Relaxed structures from a DFT study of C on Te's site in free-standing monolayer GaTe

They can include metastable forms and reference structures, such as a clean host or a free molecule. Learned potentials proposed many of the starting structures, and made any amorphous part.

A slab (CGa72Te71, charge +2, net moment 2 μB), relaxed in HSE06:
144
Lattice="24.5458 0 0 -12.2729 21.2573 0 0 0 21" pbc="T T F"
Te 0.086 2.313 7.64
Te 4.194 2.36 7.93
Te -10.174 19.988 7.93
Te -6.049 20.026 7.995
Te 8.269 2.364 8.115
Te 2.021 6.013 8.063
Te 6.177 5.951 8.12
Te -8.14 16.457 8.115
Te -4.052 16.49 8.13
Te 12.253 16.475 8.12
Te 10.122 20.043 8.064
Te -1.988 20.064 8.13
Te 12.357 2.37 8.205
Te 10.279 5.916 8.166
Te 12.297 9.434 8.2
Te -0.029 9.459 8.177
Te 4.087 9.493 8.163
Te 8.194 9.468 8.161
Te -6.101 12.914 8.205
Te 14.334 12.94 8.166
Te -2.045 12.957 8.213
Te 2.038 12.995 8.186
Te 6.13 12.994 8.176
Te 10.216 12.97 8.162
Te 0.015 16.525 8.183
Te 4.084 16.537 8.186
Te 8.141 16.514 8.163
Te 2.075 20.092 8.213
Te 6.112 20.095 8.177
Te 16.495 2.378 8.31
Te 14.378 5.896 8.256
Te 18.477 5.866 8.324
Te -4.039 9.326 8.31
Te 16.401 9.401 8.256
Te 20.72 2.412 8.577
Te -1.956 5.65 8.576
Ga 2.083 3.518 8.99
Ga -12.232 21.238 8.99
Ga -8.12 21.222 9.131
Ga 6.183 3.548 9.249
Ga 14.337 17.671 9.249
Ga 4.095 7.104 9.323
Ga -6.097 17.694 9.325
Ga 10.214 17.702 9.323
Ga -4.054 21.233 9.324
Ga 12.291 0.001 9.444
Ga 10.291 3.557 9.412
Ga 8.231 7.11 9.395
Ga 2.022 10.637 9.434
Ga 6.145 10.639 9.43
Ga 10.242 10.62 9.438
Ga 12.277 14.117 9.395
Ga 16.384 14.11 9.412
Ga -4.083 14.156 9.444
Ga 4.087 14.174 9.44
Ga 8.178 14.158 9.43
Ga -2.035 17.708 9.409
Ga 6.117 17.73 9.434
Ga 14.387 3.541 9.51
Ga 0.025 7.146 9.475
Ga 12.307 7.084 9.467
Ga 16.406 7.062 9.544
Ga -6.101 10.57 9.51
Ga -2.036 10.62 9.507
Ga 14.337 10.6 9.467
Ga -0.003 14.169 9.452
Ga 2.046 17.718 9.452
Ga 8.142 21.206 9.475
Ga 4.103 21.253 9.507
Ga -1.414 3.178 9.627
Ga 18.51 3.553 9.635
Ga 20.497 6.993 9.635
Ga -0.281 0.59 11.393
C -0.489 2.644 11.445
Ga 1.394 3.491 11.393
Ga 4.057 0.019 11.596
Ga 5.997 3.555 11.726
Ga 14.239 17.829 11.726
Ga 4.019 7.036 11.786
Ga -6.149 17.746 11.778
Ga 10.235 17.801 11.786
Ga -4.125 21.252 11.778
Ga 12.245 0.004 11.896
Ga 10.193 3.555 11.865
Ga 8.184 7.099 11.85
Ga 12.264 7.091 11.921
Ga -0.008 7.177 11.926
Ga 2.02 10.644 11.891
Ga 6.125 10.62 11.883
Ga 10.223 10.631 11.893
Ga 14.31 10.634 11.921
Ga -4.109 14.193 11.896
Ga -0.013 14.181 11.906
Ga 4.084 14.175 11.892
Ga 8.184 14.185 11.883
Ga 12.263 14.163 11.851
Ga 16.336 14.195 11.865
Ga -2.067 17.727 11.863
Ga 2.031 17.72 11.906
Ga 6.11 17.729 11.891
Ga 8.098 21.219 11.926
Ga 14.307 3.545 11.965
Ga 16.348 7.095 12.001
Ga -2.05 10.646 11.962
Ga 18.402 10.637 11.965
Ga 4.073 21.252 11.962
Ga 18.381 3.602 12.079
Ga 20.389 7.08 12.079
Ga -1.89 3.453 12.523
Te 3.727 2.414 12.626
Te -10.455 20.366 12.626
Te 1.941 5.687 12.895
Te 10.364 20.275 12.894
Te 8.044 2.367 12.99
Te 6.078 5.876 12.999
Te 12.269 16.599 12.999
Te -8.255 16.651 12.991
Te -6.244 20.138 12.969
Te 10.187 5.901 13.137
Te 4.051 9.379 13.085
Te 8.165 9.438 13.136
Te 6.134 12.992 13.142
Te 10.227 13.01 13.136
Te 14.302 13.027 13.138
Te -4.144 16.583 13.106
Te -0.032 16.552 13.145
Te 8.221 16.602 13.085
Te -2.116 20.097 13.106
Te 12.212 2.361 13.159
Te 14.283 5.908 13.218
Te 0.009 9.485 13.229
Te 12.255 9.458 13.17
Te 16.343 9.476 13.218
Te -6.166 13.044 13.16
Te -2.066 13.027 13.177
Te 2.043 12.996 13.153
Te 4.085 16.532 13.153
Te 6.108 20.049 13.229
Te 2.004 20.076 13.177
Te 16.34 2.343 13.256
Te 20.446 2.296 13.294
Te -1.993 5.945 13.294
Te -4.086 9.478 13.256
Te 18.363 5.932 13.36

A slab (CGa72Te71, charge +1, net moment 1 μB), relaxed in HSE06:
144
Lattice="24.5458 0 0 -12.2729 21.2573 0 0 0 21" pbc="T T F"
Te 0.09 2.291 7.647
Te 4.203 2.331 7.943
Te -10.192 19.969 7.873
Te -6.065 20.018 7.99
Te 10.128 20.02 7.973
Te 8.263 2.36 8.093
Te 6.173 5.947 8.091
Te 2.023 5.998 8.133
Te -8.159 16.467 8.094
Te -4.065 16.49 8.139
Te 8.154 16.512 8.148
Te 12.259 16.482 8.066
Te -2 20.064 8.133
Te 12.353 2.369 8.204
Te 10.271 5.912 8.168
Te -0.026 9.447 8.191
Te 12.296 9.434 8.205
Te 4.084 9.476 8.168
Te 8.191 9.46 8.168
Te -6.109 12.917 8.213
Te 14.332 12.95 8.171
Te -2.047 12.951 8.22
Te 2.037 12.982 8.194
Te 6.13 12.985 8.179
Te 10.222 12.973 8.165
Te 0.011 16.519 8.183
Te 4.084 16.531 8.181
Te 2.073 20.088 8.206
Te 6.119 20.089 8.166
Te 16.498 2.375 8.305
Te 14.377 5.895 8.258
Te 18.482 5.863 8.327
Te -4.038 9.323 8.32
Te 16.401 9.402 8.262
Te 20.734 2.396 8.574
Te -1.953 5.641 8.589
Ga 2.087 3.475 8.966
Ga 12.296 21.189 9.018
Ga -8.165 21.171 9.14
Ga 6.186 3.55 9.251
Ga -6.127 17.691 9.331
Ga 10.236 17.711 9.31
Ga 14.317 17.682 9.272
Ga -4.08 21.234 9.321
Ga 10.275 3.547 9.409
Ga 4.123 7.095 9.351
Ga 8.215 7.097 9.398
Ga 2.028 10.626 9.445
Ga 6.142 10.632 9.432
Ga 10.238 10.627 9.436
Ga 16.376 14.14 9.415
Ga -4.089 14.157 9.447
Ga 4.089 14.17 9.436
Ga 8.181 14.166 9.422
Ga 12.277 14.158 9.391
Ga -2.044 17.705 9.406
Ga 2.048 17.713 9.443
Ga 6.133 17.721 9.419
Ga 8.192 21.166 9.44
Ga 0.013 21.253 9.436
Ga 14.388 3.534 9.503
Ga 0.007 7.144 9.508
Ga 12.3 7.081 9.465
Ga 16.408 7.06 9.542
Ga -6.102 10.576 9.513
Ga -2.035 10.616 9.514
Ga 14.335 10.614 9.467
Ga -0.004 14.165 9.452
Ga 4.112 21.243 9.493
Ga -1.4 3.153 9.634
Ga 18.525 3.539 9.626
Ga 20.504 6.986 9.641
Ga -0.232 0.546 11.374
C -0.471 2.627 11.45
Ga 1.395 3.483 11.429
Ga -8.262 21.235 11.594
Ga 6.01 3.564 11.712
Ga 14.228 17.857 11.719
Ga 4.046 7.035 11.805
Ga 12.267 14.207 11.844
Ga -6.179 17.75 11.783
Ga 10.266 17.81 11.763
Ga -4.146 21.254 11.773
Ga 12.243 0 11.887
Ga 10.178 3.547 11.861
Ga 8.17 7.087 11.851
Ga 12.258 7.089 11.918
Ga 2.029 10.638 11.901
Ga 6.125 10.618 11.885
Ga 10.221 10.639 11.89
Ga 14.308 10.649 11.919
Ga -8.217 14.23 11.867
Ga -4.115 14.199 11.898
Ga -0.012 14.181 11.905
Ga 4.09 14.176 11.887
Ga 8.192 14.199 11.875
Ga -2.075 17.726 11.859
Ga 2.035 17.717 11.896
Ga 6.13 17.722 11.875
Ga 4.086 21.243 11.946
Ga 8.148 21.182 11.89
Ga 14.309 3.539 11.958
Ga 16.35 7.094 11.998
Ga -0.009 7.181 11.956
Ga -6.145 10.644 11.967
Ga -2.047 10.647 11.969
Ga 18.396 3.592 12.068
Ga 20.395 7.077 12.083
Ga -1.867 3.446 12.519
Te 3.723 2.409 12.586
Te -10.454 20.358 12.749
Te 1.949 5.693 12.901
Te 10.387 20.264 12.923
Te 8.037 2.363 13.005
Te 6.085 5.865 13.04
Te 12.272 16.612 13.037
Te -8.27 16.663 13.022
Te -6.253 20.144 12.976
Te 12.21 2.358 13.148
Te 10.185 5.895 13.133
Te 4.057 9.381 13.105
Te 8.167 9.434 13.131
Te 2.047 12.998 13.15
Te 6.14 12.995 13.133
Te 10.233 13.018 13.123
Te 14.298 13.038 13.131
Te 4.093 16.536 13.139
Te -4.152 16.589 13.099
Te -0.03 16.554 13.137
Te 8.237 16.609 13.074
Te -2.121 20.101 13.092
Te 16.348 2.336 13.24
Te 14.284 5.904 13.208
Te 0.012 9.495 13.246
Te 12.255 9.458 13.162
Te 16.342 9.476 13.212
Te -6.173 13.049 13.155
Te -2.067 13.03 13.176
Te 2.01 20.075 13.163
Te 6.128 20.05 13.2
Te 20.463 2.277 13.256
Te -1.995 5.938 13.307
Te -4.087 9.477 13.257
Te 18.365 5.922 13.353

A slab (CGa72Te71, charge -1, net moment 1 μB), relaxed in HSE06:
144
Lattice="24.5458 0 0 -12.2729 21.2573 0 0 0 21" pbc="T T F"
Te 0 2.362 7.909
Te 4.082 2.363 8.079
Te 8.178 2.365 8.128
Te 12.275 2.366 8.14
Te 16.373 2.366 8.132
Te 20.465 2.363 8.084
Te -2.041 5.896 8.081
Te 2.042 5.896 8.079
Te 6.136 5.904 8.114
Te 10.229 5.905 8.14
Te 14.322 5.905 8.142
Te 18.414 5.904 8.119
Te -4.089 9.441 8.13
Te 4.092 9.442 8.128
Te 8.183 9.449 8.14
Te 12.275 9.449 8.148
Te 16.367 9.448 8.143
Te 0.001 9.456 8.096
Te -6.138 12.99 8.141
Te -2.046 12.993 8.124
Te 2.049 12.993 8.124
Te 6.142 12.99 8.141
Te 10.229 12.994 8.143
Te 14.32 12.993 8.143
Te -8.187 16.539 8.131
Te -4.089 16.532 8.124
Te 0.002 16.535 8.129
Te 4.094 16.533 8.127
Te 8.19 16.539 8.133
Te 12.274 16.538 8.12
Te -10.232 20.085 8.082
Te -6.129 20.073 8.096
Te -2.041 20.078 8.124
Te 2.046 20.079 8.126
Te 6.133 20.074 8.101
Te 10.234 20.085 8.085
Ga 4.084 0.006 9.336
Ga 20.465 0.006 9.342
Ga 0.002 0.08 9.338
Ga -1.976 3.504 9.337
Ga 1.977 3.503 9.335
Ga 0.002 7.076 9.336
Ga 12.275 -0.002 9.38
Ga 6.101 3.533 9.358
Ga 10.218 3.538 9.386
Ga 14.33 3.538 9.389
Ga 18.448 3.533 9.364
Ga -4.061 7.06 9.362
Ga 4.065 7.059 9.358
Ga 8.169 7.078 9.381
Ga 12.275 7.082 9.392
Ga 16.38 7.078 9.384
Ga -6.124 10.624 9.388
Ga -2.035 10.622 9.367
Ga 2.039 10.622 9.366
Ga 6.128 10.623 9.386
Ga 10.225 10.632 9.393
Ga 14.324 10.632 9.393
Ga -8.18 14.185 9.389
Ga -4.087 14.174 9.379
Ga 0.002 14.169 9.375
Ga 4.091 14.174 9.38
Ga 8.184 14.184 9.389
Ga 12.275 14.19 9.385
Ga -6.137 17.727 9.367
Ga -2.047 17.717 9.375
Ga 2.05 17.717 9.377
Ga 6.141 17.726 9.371
Ga -10.235 17.753 9.363
Ga 10.239 17.753 9.365
Ga -4.1 21.255 9.366
Ga 4.103 21.255 9.37
Ga 4.069 0.014 11.79
Ga 8.164 0 11.819
Ga 12.274 -0.001 11.832
Ga 16.386 0 11.823
Ga 20.48 0.015 11.795
Ga 0.003 0.436 11.797
Ga -1.666 3.327 11.796
Ga 1.674 3.328 11.796
Ga 6.037 3.53 11.81
Ga 10.202 3.535 11.839
Ga 14.347 3.535 11.842
Ga 18.513 3.529 11.816
Ga -4.025 7.007 11.814
Ga 4.03 7.006 11.809
Ga 0.001 7.06 11.789
Ga 8.158 7.072 11.833
Ga 12.275 7.079 11.845
Ga 16.391 7.072 11.837
Ga -6.114 10.611 11.841
Ga -2.033 10.613 11.819
Ga 2.036 10.613 11.818
Ga 6.117 10.61 11.839
Ga 10.223 10.633 11.845
Ga 14.327 10.633 11.846
Ga -8.186 14.2 11.842
Ga -4.088 14.173 11.831
Ga 0.002 14.166 11.828
Ga 4.091 14.173 11.832
Ga 8.19 14.2 11.842
Ga 12.275 14.201 11.838
Ga -6.144 17.733 11.82
Ga -2.049 17.719 11.828
Ga 2.053 17.718 11.83
Ga 6.147 17.733 11.824
Ga -10.263 17.811 11.815
Ga 10.267 17.811 11.817
C 0.004 2.364 12.242
Te 3.949 2.366 13.003
Te 20.603 2.367 13.008
Te -1.974 5.779 13.006
Te 1.978 5.78 13.003
Te -10.3 20.201 13.007
Te 10.306 20.202 13.009
Te 8.125 2.364 13.059
Te 12.274 2.362 13.079
Te 16.423 2.364 13.063
Te 6.107 5.888 13.069
Te 10.216 5.901 13.085
Te 14.331 5.902 13.087
Te 18.443 5.889 13.073
Te -4.06 9.399 13.061
Te 0.002 9.423 13.063
Te 4.064 9.397 13.059
Te 8.174 9.44 13.085
Te 12.274 9.448 13.091
Te 16.375 9.441 13.087
Te -6.134 12.992 13.08
Te -2.044 12.981 13.074
Te 2.047 12.98 13.074
Te 6.137 12.991 13.08
Te 10.231 13.003 13.088
Te 14.318 13.004 13.088
Te -4.098 16.539 13.074
Te 0.001 16.534 13.074
Te 4.101 16.539 13.076
Te -8.209 16.584 13.062
Te 8.213 16.584 13.064
Te 12.276 16.57 13.074
Te -6.156 20.09 13.064
Te -2.053 20.083 13.074
Te 2.055 20.083 13.076
Te 6.16 20.09 13.068

A slab (CGa72Te71), relaxed in HSE06:
144
Lattice="24.5458 0 0 -12.2729 21.2573 0 0 0 21" pbc="T T F"
Te 0.093 2.308 7.644
Te 4.19 2.36 7.897
Te -10.176 19.992 7.897
Te 2.038 6.012 7.999
Te -6.082 20.045 8.023
Te 10.131 20.029 7.999
Te 8.24 2.369 8.116
Te 6.165 5.933 8.089
Te -8.159 16.48 8.116
Te 12.262 16.495 8.089
Te 12.344 2.372 8.227
Te 10.264 5.91 8.188
Te 12.295 9.435 8.22
Te -0.025 9.454 8.188
Te 4.09 9.477 8.166
Te 8.19 9.458 8.18
Te -6.11 12.924 8.227
Te -2.05 12.961 8.225
Te 2.037 12.994 8.196
Te 6.132 12.993 8.187
Te 10.222 12.978 8.18
Te 14.332 12.956 8.188
Te -4.072 16.504 8.159
Te 0.007 16.529 8.198
Te 4.084 16.539 8.196
Te 8.156 16.52 8.166
Te -2.011 20.074 8.159
Te 2.069 20.094 8.225
Te 6.118 20.095 8.188
Te 16.496 2.378 8.324
Te 14.375 5.895 8.275
Te 18.488 5.86 8.342
Te -4.039 9.325 8.324
Te 16.4 9.403 8.275
Te 20.74 2.403 8.589
Te -1.938 5.638 8.589
Ga 2.091 3.527 9.022
Ga -12.236 21.226 9.023
Ga -8.171 21.251 9.183
Ga 6.139 3.542 9.29
Ga 4.087 7.071 9.33
Ga -10.225 17.713 9.29
Ga 10.238 17.725 9.33
Ga 10.251 3.542 9.428
Ga 8.186 7.085 9.404
Ga 2.034 10.625 9.434
Ga 6.135 10.631 9.434
Ga 10.231 10.626 9.445
Ga -8.169 14.152 9.428
Ga 4.088 14.173 9.442
Ga 8.179 14.172 9.434
Ga 12.276 14.168 9.404
Ga -6.133 17.72 9.351
Ga -2.048 17.716 9.424
Ga 6.134 17.727 9.434
Ga -4.094 21.252 9.351
Ga 12.278 0 9.456
Ga 14.383 3.534 9.519
Ga 0.073 7.113 9.459
Ga 12.291 7.078 9.477
Ga -6.097 10.577 9.519
Ga -2.027 10.617 9.51
Ga 14.334 10.616 9.477
Ga -4.088 14.167 9.456
Ga -0.004 14.169 9.457
Ga 2.046 17.719 9.457
Ga 4.11 21.247 9.51
Ga 8.195 21.18 9.459
Ga 18.537 3.532 9.64
Ga -4.018 6.98 9.64
Ga 16.414 7.057 9.552
Ga -1.361 3.147 9.656
Ga -0.224 0.554 11.391
Ga 1.454 3.46 11.39
C -0.451 2.622 11.481
Ga 4.008 0.048 11.63
Ga 5.946 3.537 11.736
Ga -10.318 17.882 11.737
Ga 8.112 0.011 11.804
Ga 4.019 7.001 11.783
Ga -6.181 17.769 11.804
Ga 10.265 17.819 11.783
Ga 12.236 0.002 11.907
Ga 10.152 3.539 11.88
Ga 0.045 7.147 11.909
Ga 8.14 7.072 11.857
Ga 12.248 7.085 11.93
Ga 2.033 10.63 11.89
Ga 6.114 10.61 11.886
Ga 10.212 10.637 11.898
Ga 14.306 10.65 11.93
Ga -8.217 14.239 11.88
Ga -4.111 14.202 11.907
Ga -0.011 14.18 11.91
Ga 4.087 14.174 11.893
Ga 8.187 14.2 11.886
Ga 12.264 14.215 11.857
Ga -2.078 17.733 11.877
Ga 2.033 17.719 11.91
Ga 6.129 17.724 11.89
Ga 8.151 21.188 11.909
Ga 14.304 3.537 11.972
Ga 16.355 7.091 12.007
Ga -6.139 10.644 11.972
Ga -2.038 10.641 11.963
Ga 4.084 21.245 11.963
Ga 18.403 3.587 12.081
Ga 20.413 7.069 12.081
Ga -1.855 3.434 12.529
Te 3.727 2.409 12.768
Te -10.451 20.368 12.768
Te 1.962 5.678 12.943
Te 10.382 20.262 12.943
Te 8.022 2.373 13.034
Te 6.065 5.864 13.049
Te 12.273 16.615 13.049
Te -8.272 16.667 13.034
Te -6.262 20.149 13.001
Te 10.174 5.898 13.138
Te 4.053 9.366 13.087
Te 8.16 9.431 13.13
Te 2.045 12.991 13.148
Te 6.135 12.991 13.136
Te 10.231 13.018 13.13
Te 14.297 13.04 13.138
Te 4.091 16.533 13.148
Te -4.152 16.588 13.11
Te -0.03 16.551 13.146
Te 8.233 16.607 13.087
Te -2.123 20.102 13.11
Te 12.205 2.363 13.16
Te 14.283 5.907 13.216
Te 0.016 9.471 13.214
Te 12.252 9.46 13.168
Te 16.344 9.477 13.216
Te -6.171 13.049 13.16
Te -2.064 13.024 13.177
Te 2.008 20.076 13.177
Te 6.124 20.05 13.214
Te 16.345 2.339 13.254
Te 20.461 2.279 13.278
Te -1.971 5.942 13.279
Te -4.081 9.475 13.254
Te 18.374 5.925 13.356

A slab (CGa72Te71, charge -2), relaxed in HSE06:
144
Lattice="24.5458 0 0 -12.2729 21.2573 0 0 0 21" pbc="T T F"
Te 0 2.362 7.949
Te 4.082 2.355 8.043
Te 20.463 2.355 8.043
Te -2.036 5.901 8.043
Te 2.036 5.901 8.043
Te -10.226 20.087 8.043
Te 10.226 20.087 8.043
Te 8.177 2.364 8.097
Te 12.273 2.365 8.105
Te 16.369 2.364 8.097
Te 6.126 5.899 8.091
Te 10.225 5.903 8.109
Te 14.321 5.903 8.109
Te 18.42 5.899 8.091
Te -4.09 9.442 8.097
Te 4.09 9.442 8.097
Te 8.179 9.446 8.108
Te 12.273 9.448 8.115
Te 16.367 9.446 8.109
Te 0 9.454 8.073
Te -6.139 12.989 8.105
Te -2.047 12.992 8.092
Te 2.047 12.992 8.092
Te 6.139 12.989 8.105
Te 10.227 12.994 8.109
Te 14.318 12.994 8.109
Te -8.186 16.537 8.097
Te -4.09 16.531 8.092
Te 0 16.533 8.097
Te 4.09 16.531 8.092
Te 8.186 16.537 8.097
Te 12.273 16.545 8.091
Te -6.13 20.073 8.072
Te -2.043 20.077 8.092
Te 2.043 20.077 8.092
Te 6.131 20.073 8.073
Ga 4.073 0.011 9.316
Ga 20.473 0.011 9.317
Ga 6.086 3.518 9.33
Ga 18.46 3.518 9.33
Ga -4.044 7.054 9.33
Ga 0 7.064 9.317
Ga 4.044 7.054 9.33
Ga 8.159 7.072 9.348
Ga 16.387 7.072 9.348
Ga -2.036 10.619 9.336
Ga 2.036 10.619 9.336
Ga -4.088 14.173 9.345
Ga 0 14.167 9.342
Ga 4.088 14.173 9.345
Ga 12.273 14.198 9.348
Ga -6.139 17.727 9.336
Ga -2.049 17.716 9.341
Ga 2.049 17.716 9.342
Ga 6.14 17.727 9.336
Ga -10.231 17.77 9.33
Ga 10.231 17.77 9.33
Ga -4.104 21.253 9.336
Ga 0 21.254 9.345
Ga 4.104 21.253 9.336
Ga 0 0.06 9.377
Ga -1.993 3.513 9.377
Ga 1.993 3.513 9.377
Ga 10.215 3.533 9.353
Ga 14.331 3.533 9.353
Ga 12.273 7.078 9.357
Ga -6.122 10.623 9.353
Ga 6.122 10.623 9.352
Ga 10.221 10.632 9.357
Ga 14.325 10.632 9.357
Ga -8.18 14.187 9.353
Ga 8.18 14.187 9.352
Ga 4.057 0.02 11.775
Ga 8.161 -0.002 11.788
Ga 16.385 -0.002 11.789
Ga 20.489 0.02 11.775
Ga 0 0.536 11.823
Ga -1.581 3.275 11.823
Ga 1.581 3.275 11.822
Ga 6.016 3.509 11.783
Ga 10.199 3.53 11.805
Ga 14.347 3.53 11.805
Ga 18.53 3.509 11.784
Ga -4.002 6.998 11.784
Ga 0 7.046 11.775
Ga 4.002 6.998 11.784
Ga 8.147 7.066 11.8
Ga 12.273 7.075 11.809
Ga 16.399 7.066 11.8
Ga -6.111 10.611 11.805
Ga -2.034 10.611 11.789
Ga 2.034 10.611 11.789
Ga 6.111 10.611 11.805
Ga 10.219 10.634 11.809
Ga 14.327 10.634 11.809
Ga -8.185 14.202 11.805
Ga -4.089 14.173 11.797
Ga 0 14.164 11.795
Ga 4.089 14.173 11.797
Ga 8.185 14.202 11.805
Ga 12.273 14.212 11.8
Ga -6.145 17.733 11.788
Ga -2.051 17.718 11.795
Ga 2.052 17.718 11.795
Ga 6.145 17.733 11.789
Ga -10.259 17.835 11.783
Ga 10.259 17.835 11.784
Ga 0 21.255 11.797
C 0 2.362 12.456
Te 3.959 2.359 12.996
Te 8.129 2.363 13.025
Te 12.273 2.361 13.044
Te 16.417 2.363 13.025
Te 20.587 2.359 12.997
Te -1.977 5.792 12.997
Te 1.977 5.792 12.997
Te 6.099 5.883 13.028
Te 10.214 5.9 13.047
Te 14.332 5.9 13.047
Te 18.447 5.883 13.028
Te -4.065 9.402 13.025
Te 0 9.433 13.03
Te 4.065 9.401 13.025
Te 8.171 9.439 13.047
Te 16.375 9.439 13.047
Te -6.135 12.991 13.044
Te -2.046 12.983 13.04
Te 2.047 12.983 13.04
Te 6.136 12.991 13.043
Te 10.23 13.004 13.047
Te 14.316 13.004 13.047
Te -4.098 16.536 13.039
Te 0 16.533 13.037
Te 4.098 16.536 13.039
Te -8.209 16.579 13.025
Te 8.209 16.579 13.025
Te 12.273 16.577 13.028
Te -6.149 20.084 13.03
Te -2.051 20.081 13.039
Te 2.051 20.081 13.04
Te 6.149 20.084 13.03
Te -10.291 20.192 12.997
Te 10.291 20.192 12.997
Te 12.273 9.448 13.051

A slab (CGa72Te71, charge +2), relaxed in r2SCAN+rVV10:
144
Lattice="24.3866 0 0 -12.1933 21.1194 0 0 0 21" pbc="T T F"
Te 0.073 2.284 7.65
Te -10.133 19.834 7.872
Te 4.153 2.316 7.98
Te -6.032 19.881 8.021
Te 10.07 19.898 7.977
Te 6.138 5.913 8.147
Te 2.004 5.971 8.104
Te -8.104 16.357 8.083
Te -4.035 16.384 8.13
Te 12.185 16.377 8.07
Te -1.978 19.927 8.13
Te 8.219 2.34 8.152
Te 12.281 2.35 8.199
Te 10.215 5.878 8.164
Te -0.029 9.396 8.174
Te 4.061 9.431 8.166
Te 8.14 9.403 8.154
Te 12.217 9.37 8.206
Te -6.064 12.834 8.222
Te -2.032 12.869 8.222
Te 2.022 12.901 8.186
Te 6.089 12.899 8.177
Te 10.156 12.884 8.181
Te 14.243 12.864 8.185
Te 0.008 16.412 8.188
Te 4.053 16.42 8.199
Te 8.104 16.407 8.172
Te 2.056 19.959 8.21
Te 6.076 19.961 8.188
Te 16.388 2.36 8.31
Te 18.361 5.825 8.328
Te 14.285 5.855 8.261
Te -4.009 9.265 8.314
Te 16.297 9.339 8.273
Te 20.59 2.382 8.59
Te -1.947 5.609 8.593
Ga 2.045 3.478 9.003
Ga -12.165 21.069 9.031
Ga -8.132 21.025 9.148
Ga 6.133 3.514 9.258
Ga 4.067 7.065 9.343
Ga -6.086 17.553 9.341
Ga 10.182 17.605 9.317
Ga 14.234 17.566 9.279
Ga -4.042 21.069 9.331
Ga 10.24 3.537 9.421
Ga 8.189 7.068 9.408
Ga 10.172 10.547 9.446
Ga 2.005 10.562 9.446
Ga 6.11 10.563 9.44
Ga -8.11 14.053 9.422
Ga 4.058 14.068 9.445
Ga 8.124 14.067 9.43
Ga 12.201 14.069 9.396
Ga -2.034 17.586 9.417
Ga 6.089 17.605 9.43
Ga 14.295 3.513 9.517
Ga 12.229 7.036 9.478
Ga 0.011 7.108 9.496
Ga -6.053 10.505 9.521
Ga -2.019 10.548 9.519
Ga 14.243 10.539 9.476
Ga -4.056 14.071 9.454
Ga -0.003 14.071 9.46
Ga 2.026 17.601 9.455
Ga 8.146 21.025 9.452
Ga 0.012 21.117 9.45
Ga 4.076 21.111 9.507
Ga 18.396 3.521 9.639
Ga 20.368 6.948 9.648
Ga 16.304 7.009 9.554
Ga -1.397 3.135 9.656
Ga -0.225 0.53 11.374
Ga 1.394 3.457 11.405
C -0.456 2.596 11.465
Ga -8.209 21.086 11.589
Ga 5.949 3.532 11.715
Ga 10.204 17.701 11.746
Ga 14.142 17.734 11.699
Ga 10.143 3.539 11.85
Ga 3.99 7.006 11.782
Ga 8.144 7.062 11.837
Ga 12.186 14.115 11.828
Ga -6.133 17.607 11.767
Ga -2.064 17.604 11.845
Ga -4.101 21.09 11.766
Ga 12.166 0.002 11.875
Ga 14.216 3.52 11.946
Ga 12.186 7.044 11.905
Ga -0.02 7.142 11.922
Ga 6.09 10.549 11.866
Ga -2.032 10.573 11.948
Ga 2.002 10.573 11.876
Ga 10.153 10.56 11.875
Ga 14.215 10.573 11.906
Ga -8.16 14.142 11.851
Ga -4.082 14.108 11.882
Ga -0.012 14.085 11.889
Ga 4.056 14.073 11.872
Ga 8.129 14.098 11.861
Ga 2.012 17.605 11.884
Ga 6.081 17.609 11.865
Ga 4.048 21.113 11.937
Ga 8.095 21.058 11.879
Ga 16.247 7.042 11.986
Ga -6.098 10.573 11.951
Ga 18.271 3.574 12.057
Ga 20.258 7.035 12.065
Ga -1.857 3.423 12.511
Te 3.704 2.375 12.585
Te -10.391 20.217 12.749
Te 7.997 2.346 12.947
Te 1.93 5.665 12.88
Te 10.317 20.127 12.92
Te 6.045 5.845 12.977
Te 8.185 16.501 13.045
Te 12.195 16.504 13.021
Te -8.218 16.555 13.023
Te -6.209 19.996 12.95
Te 10.126 5.863 13.136
Te 4.026 9.331 13.085
Te 8.112 9.379 13.138
Te 2.03 12.909 13.145
Te 6.095 12.906 13.126
Te 10.166 12.93 13.1
Te -6.131 12.967 13.138
Te 14.206 12.953 13.108
Te -0.033 16.442 13.129
Te 4.06 16.422 13.121
Te -4.122 16.477 13.103
Te -2.097 19.962 13.096
Te 12.135 2.341 13.153
Te 16.236 2.325 13.236
Te 20.32 2.265 13.25
Te 14.191 5.866 13.206
Te 0.011 9.432 13.235
Te 12.175 9.396 13.157
Te 16.238 9.414 13.197
Te -2.052 12.941 13.162
Te 1.992 19.945 13.161
Te 6.085 19.925 13.179
Te -1.986 5.908 13.286
Te 18.246 5.886 13.35
Te -4.058 9.418 13.251
